Relaxed structures: P3121 AlPO4(10-10) on R-3 ZnPtF6(01-12)

1 cell of AlPO4(10-10) on 2 of ZnPtF6(01-12), with [1-210] along [2-1-10]; the film is strained by −0.1% and −1.0% in the plane and −0.1% along its normal. The learned potential PET-MAD placed the film on the substrate, for up to three pairs of terminations. DFT then relaxed up to 6 Å on each side of the interface, with the rest of the substrate held and the rest of the film rigid, and the same atoms of each slab alone.

The interface (15 Al, 60 F, 60 O, 15 P, 10 Pt and 10 Zn atoms), relaxed in r2SCAN+rVV10:
170
Lattice="4.8846 0 0 0 10.7705 0 0 0 56" pbc="T T F"
F 3.167 4.907 6.968
F 3.167 10.292 6.968
F 0.874 0.302 8.14
F 1.583 2.999 8.12
F 0.874 5.687 8.14
F 1.583 8.384 8.12
Pt 2.44 4.661 8.694
Pt 2.44 10.046 8.694
Zn 0.079 1.945 8.878
Zn 0.079 7.33 8.878
F 3.281 0.951 9.247
F 4.012 3.636 9.223
F 3.281 6.336 9.247
F 4.012 9.021 9.223
F 1.676 4.379 10.514
F 1.676 9.764 10.514
F 0.845 1.685 10.665
F 0.845 7.071 10.665
F 3.326 2.418 11.79
F 4.087 5.148 11.807
F 3.326 7.803 11.79
F 4.087 10.534 11.807
Pt 0.007 1.435 12.407
Zn 2.434 4.13 12.365
Pt 0.007 6.82 12.407
Zn 2.434 9.515 12.365
F 1.589 0.464 12.982
F 0.797 3.119 12.968
F 1.589 5.849 12.982
F 0.797 8.504 12.968
F 4.093 1.187 14.159
F 3.234 3.893 14.227
F 4.093 6.572 14.159
F 3.234 9.278 14.227
F 1.645 1.961 15.418
F 0.853 4.616 15.403
F 1.645 7.346 15.418
F 0.853 10.001 15.403
Zn 0 0.955 15.995
Pt 2.442 3.647 15.995
Zn 0 6.34 15.995
Pt 2.442 9.033 15.995
F 4.031 2.679 16.586
F 3.24 5.334 16.571
F 4.031 8.064 16.586
F 3.24 10.719 16.571
F 0.791 0.723 17.831
F 1.651 3.402 17.763
F 0.791 6.108 17.831
F 1.651 8.787 17.763
F 3.296 1.446 19.007
F 4.087 4.176 19.022
F 3.296 6.831 19.007
F 4.087 9.561 19.022
Pt 4.876 0.473 19.58
Zn 2.441 3.173 19.607
Pt 0.001 5.859 19.595
Zn 2.439 8.546 19.588
F 0.796 2.14 20.155
F 1.583 4.904 20.179
F 0.797 7.541 20.17
F 1.56 10.254 20.18
F 4.057 0.208 21.322
F 3.219 2.914 21.396
F 4.142 5.626 21.378
F 3.16 8.342 21.498
F 0.828 3.563 22.534
F 1.66 0.896 22.667
F 1.633 6.496 22.714
F 0.876 9.132 22.836
Zn 4.832 0.097 23.138
Pt 2.402 2.632 23.182
Zn 0.015 5.273 23.216
Pt 2.493 8.134 23.285
F 3.125 4.351 23.667
F 4.073 7.133 23.748
F 4.004 1.71 23.834
F 3.359 9.78 23.886
F 1.645 2.319 24.891
O 0.519 5.035 25.045
F 1.852 8 25.173
O 3.249 5.801 26.153
P 4.706 5.366 26.324
Al 2.153 7.056 26.633
O 0.588 6.476 27.084
O 4.728 4.167 27.321
O 4.679 9.402 27.299
O 2.794 7.82 28.017
P 3.778 8.976 28.372
Al 4.334 4.24 28.965
O 2.859 10.081 28.956
O 2.671 4.804 29.162
O 4.55 8.39 29.635
O 4.559 2.786 29.812
O 0.451 5.576 30.1
O 0.454 0.466 30.243
P 1.994 5.264 30.445
Al 2.058 10.558 30.377
Al 4.371 7.136 30.749
P 4.474 1.591 30.774
O 3.033 1.146 30.978
O 2.72 6.493 30.978
O 2.024 4.145 31.464
O 1.987 9.272 31.595
O 0.112 2.082 32.127
O 0.207 7.61 32.27
Al 1.097 3.385 32.728
P 1.094 8.769 32.729
O 0.214 9.931 33.19
O 0.114 4.689 33.332
O 1.989 8.278 33.86
O 2.061 2.748 34.021
O 2.857 0.426 34.484
O 3.036 5.673 34.468
P 4.463 5.18 34.673
Al 4.459 10.562 34.673
P 2.02 1.589 35.018
Al 2.019 6.975 35.017
O 0.592 1.094 35.222
O 0.415 6.343 35.209
O 4.505 4.016 35.664
O 4.429 9.258 35.828
O 2.554 2.082 36.358
O 2.65 7.61 36.501
Al 3.54 3.385 36.959
P 3.536 8.769 36.96
O 2.657 9.931 37.421
O 2.556 4.689 37.563
O 4.431 8.278 38.091
O 4.504 2.748 38.252
O 0.414 0.426 38.715
O 0.594 5.673 38.699
P 2.021 5.18 38.904
Al 2.017 10.562 38.904
P 4.462 1.589 39.249
Al 4.461 6.975 39.248
O 2.857 6.343 39.44
O 3.035 1.094 39.453
O 2.062 4.016 39.895
O 1.987 9.258 40.059
O 0.112 2.082 40.589
O 0.207 7.61 40.732
Al 1.097 3.385 41.19
P 1.094 8.769 41.191
O 0.214 9.931 41.652
O 0.114 4.689 41.794
O 1.982 8.265 42.328
O 2.011 2.641 42.49
O 2.716 0.279 42.923
O 3.041 5.635 42.966
P 4.475 5.164 43.154
Al 4.362 10.406 43.151
P 1.987 1.495 43.48
Al 2.05 6.985 43.546
O 0.463 6.273 43.71
O 0.452 1.167 43.827
O 4.532 3.952 44.099
O 4.55 9.159 44.278
O 2.671 1.907 44.784
Al 4.339 2.493 44.954
O 2.783 7.548 44.976
P 3.773 8.594 45.54
O 2.852 9.825 45.906
O 4.845 2.483 46.55
O 4.649 8.136 46.613
Al 2.351 0.034 47.18
O 0.694 0.284 47.347
P 4.843 1.591 47.858
O 3.369 1.098 47.999
O 0.543 2.242 49.015

The strained slab of P3121 AlPO4(10-10) alone (15 Al, 60 O and 15 P atoms), relaxed in r2SCAN+rVV10:
90
Lattice="4.8846 0 0 0 10.7705 0 0 0 38.4" pbc="T T F"
O 0.569 4.515 7.143
O 3.396 5.687 8.129
P 4.872 5.204 8.275
O 0.717 6.529 8.748
Al 2.373 6.784 8.885
O 4.88 4.356 9.62
O 4.684 9.416 9.566
O 2.895 7.691 10.207
P 3.791 8.926 10.607
Al 4.346 4.264 11.191
O 2.78 9.947 11.183
O 2.673 4.822 11.392
O 4.557 8.359 11.879
O 4.548 2.806 12.051
O 0.458 5.582 12.352
O 0.466 0.482 12.456
Al 2.052 10.536 12.598
P 1.995 5.257 12.687
P 4.478 1.597 12.998
Al 4.369 7.116 13.001
O 3.043 1.123 13.177
O 2.722 6.479 13.235
O 2.024 4.124 13.691
O 1.981 9.269 13.834
O 0.108 2.076 14.364
O 0.203 7.604 14.507
Al 1.093 3.38 14.965
P 1.089 8.763 14.966
O 0.21 9.926 15.426
O 0.109 4.684 15.569
O 1.984 8.272 16.097
O 2.057 2.743 16.257
O 2.852 0.42 16.721
O 3.031 5.667 16.704
P 4.459 5.175 16.909
Al 4.455 10.556 16.91
P 2.015 1.584 17.254
Al 2.014 6.969 17.253
O 0.41 6.338 17.446
O 0.588 1.088 17.458
O 4.5 4.011 17.901
O 4.425 9.253 18.064
O 2.55 2.076 18.595
O 2.645 7.604 18.738
Al 3.535 3.38 19.196
P 3.531 8.763 19.197
O 2.652 9.926 19.657
O 2.552 4.684 19.8
O 4.426 8.272 20.328
O 4.499 2.743 20.488
O 0.589 5.667 20.935
O 0.41 0.42 20.951
P 2.016 5.175 21.14
Al 2.012 10.556 21.141
P 4.457 1.584 21.485
Al 4.456 6.969 21.484
O 3.03 1.088 21.689
O 2.853 6.338 21.677
O 2.058 4.011 22.131
O 1.982 9.253 22.295
O 0.108 2.076 22.826
O 0.203 7.604 22.968
Al 1.093 3.38 23.427
P 1.089 8.763 23.428
O 0.21 9.926 23.888
O 0.109 4.684 24.031
O 1.978 8.259 24.564
O 2.006 2.636 24.727
O 2.711 0.273 25.16
O 3.036 5.629 25.203
P 4.47 5.158 25.39
Al 4.357 10.401 25.388
P 1.982 1.489 25.716
Al 2.045 6.979 25.783
O 0.458 6.268 25.946
O 0.448 1.162 26.063
O 4.527 3.946 26.335
O 4.546 9.153 26.515
O 2.666 1.902 27.02
Al 4.334 2.487 27.191
O 2.778 7.543 27.212
P 3.768 8.588 27.776
O 2.847 9.819 28.142
O 4.84 2.478 28.786
O 4.644 8.131 28.849
Al 2.347 0.028 29.417
O 0.689 0.278 29.584
P 4.838 1.585 30.095
O 3.365 1.093 30.235
O 0.539 2.236 31.252
